Relaxed crystal structures

Na2Li6PtO6 (R-3), relaxed in r2SCAN:
{"group": "R-3", "cell": {"a": 5.536, "c": 15.396}, "sites": [["Na", "6c", 0, 0, 0.335], ["Li", "18f", 0.0147, 0.3187, 0.213], ["Pt", "3a", 0, 0, 0], ["O", "18f", 0.0078, 0.3017, 0.0839]]}

RbNa2BO3 (Pmmn), relaxed in r2SCAN:
{"group": "Pmmn", "origin": 2, "cell": {"a": 4.053, "b": 8.675, "c": 6.024}, "sites": [["Rb", "2b", 0.25, 0.75, 0.4354], ["Na", "4e", 0.25, 0.5043, 0.8415], ["B", "2a", 0.25, 0.25, 0.1188], ["O", "2a", 0.25, 0.25, -0.1112], ["O", "4e", 0.25, 0.3905, 0.232]]}

RbNa5O3 (P4/nmm), relaxed in r2SCAN:
{"group": "P4/nmm", "origin": 2, "cell": {"a": 3.917, "c": 17.76}, "sites": [["Na", "2a", 0.75, 0.25, 0], ["Na", "4f", 0.75, 0.25, 0.1543], ["Na", "4f", 0.75, 0.25, 0.3075], ["Rb", "2c", 0.25, 0.25, 0.5559], ["O", "2c", 0.25, 0.25, 0.0772], ["O", "2c", 0.25, 0.25, 0.7682], ["O", "2c", 0.25, 0.25, 0.3833]]}

RbNa3O2 (P4/nmm), relaxed in r2SCAN:
{"group": "P4/nmm", "origin": 2, "cell": {"a": 3.937, "c": 12.22}, "sites": [["Na", "2a", 0.75, 0.25, 0], ["Na", "4f", 0.75, 0.25, 0.2222], ["Rb", "2c", 0.25, 0.25, 0.4198], ["O", "2c", 0.25, 0.25, 0.1124], ["O", "2c", 0.25, 0.25, 0.6682]]}

Rb2Na9LiO6 (P-4m2), relaxed in r2SCAN:
{"group": "P-4m2", "cell": {"a": 3.868, "c": 17.714}, "sites": [["Li", "1a", 0, 0, 0], ["Na", "1b", 0.5, 0.5, 0], ["Na", "2e", 0, 0, 0.1479], ["Na", "2f", 0.5, 0.5, 0.1495], ["Na", "2e", 0, 0, 0.303], ["Na", "2f", 0.5, 0.5, 0.3036], ["Rb", "2g", 0, 0.5, 0.558], ["O", "2g", 0, 0.5, 0.0701], ["O", "2g", 0, 0.5, 0.7733], ["O", "2g", 0, 0.5, 0.3802]]}

Rb2Na9LiO6 (Pm), relaxed in r2SCAN:
{"group": "Pm", "cell": {"a": 3.933, "b": 3.838, "c": 17.677, "beta": 92.01}, "sites": [["Rb", "1a", 0, 0, 0], ["Rb", "1b", 0.482, 0.5, 0.8853], ["Na", "1a", 0.3989, 0, 0.4354], ["Na", "1a", 0.4328, 0, 0.5894], ["Na", "1a", 0.4601, 0, 0.7457], ["Na", "1a", 0.5217, 0, 0.1369], ["Na", "1a", 0.5502, 0, 0.2891], ["Na", "1b", 0.0228, 0.5, 0.1391], ["Na", "1b", 0.0414, 0.5, 0.296], ["Na", "1b", 0.9373, 0.5, 0.5939], ["Na", "1b", 0.9601, 0.5, 0.747], ["Li", "1b", 0.8515, 0.5, 0.4499], ["O", "1a", 0.0339, 0, 0.2139], ["O", "1a", 0.9156, 0, 0.5121], ["O", "1a", 0.9721, 0, 0.8224], ["O", "1b", 0.4477, 0.5, 0.6689], ["O", "1b", 0.51, 0.5, 0.0604], ["O", "1b", 0.541, 0.5, 0.3676]]}

Rb4Na15LiO10 (C2), relaxed in r2SCAN:
{"group": "C2", "cell": {"a": 5.507, "b": 29.961, "c": 5.507, "beta": 90.03}, "sites": [["Li", "2a", 0, 0.0457, 0], ["Na", "2a", 0, 0.5463, 0], ["Na", "2b", 0, 0.0463, 0.5], ["Na", "2b", 0, 0.5462, 0.5], ["Na", "2a", 0, 0.1345, 0], ["Na", "2a", 0, 0.6354, 0], ["Na", "2b", 0, 0.1354, 0.5], ["Na", "2b", 0, 0.6356, 0.5], ["Na", "2a", 0, 0.9571, 0], ["Na", "2a", 0, 0.4565, 0], ["Na", "2b", 0, 0.9565, 0.5], ["Na", "2b", 0, 0.4561, 0.5], ["Na", "2a", 0, 0.8658, 0], ["Na", "2a", 0, 0.3653, 0], ["Na", "2b", 0, 0.8655, 0.5], ["Na", "2b", 0, 0.3651, 0.5], ["O", "4c", 0.2405, 0.0029, 0.2405], ["O", "4c", 0.242, 0.0898, 0.758], ["O", "4c", 0.2514, 0.9106, 0.7486], ["O", "4c", 0.2515, 0.1804, 0.2515], ["O", "4c", 0.2495, 0.8204, 0.2496], ["Rb", "4c", 0.2516, 0.284, 0.2502], ["Rb", "4c", 0.2519, 0.7167, 0.2486]]}

RbNa3O2 (P4/nmm), relaxed in r2SCAN:
{"group": "P4/nmm", "origin": 2, "cell": {"a": 3.94, "c": 24.416}, "sites": [["Na", "2a", 0.75, 0.25, 0], ["Na", "4f", 0.75, 0.25, 0.1119], ["Na", "4f", 0.75, 0.25, 0.223], ["Na", "2b", 0.75, 0.25, 0.5], ["O", "2c", 0.25, 0.25, 0.056], ["O", "2c", 0.25, 0.25, 0.8319], ["O", "2c", 0.25, 0.25, 0.2779], ["O", "2c", 0.25, 0.25, 0.5536], ["Rb", "2c", 0.25, 0.25, 0.4024], ["Rb", "2c", 0.25, 0.25, 0.6781]]}

RbNa3O2 (P21/m), relaxed in r2SCAN:
{"group": "P2_1/m", "cell": {"a": 6.97, "b": 3.808, "c": 7.054, "beta": 90.8}, "sites": [["Rb", "2e", 0.026, 0.25, 0.6982], ["Na", "2e", 0.5155, 0.25, 0.8191], ["Na", "2e", 0.2296, 0.25, 0.0757], ["Na", "2e", 0.6326, 0.25, 0.4278], ["O", "2e", 0.7187, 0.25, 0.0971], ["O", "2e", 0.2963, 0.25, 0.391]]}
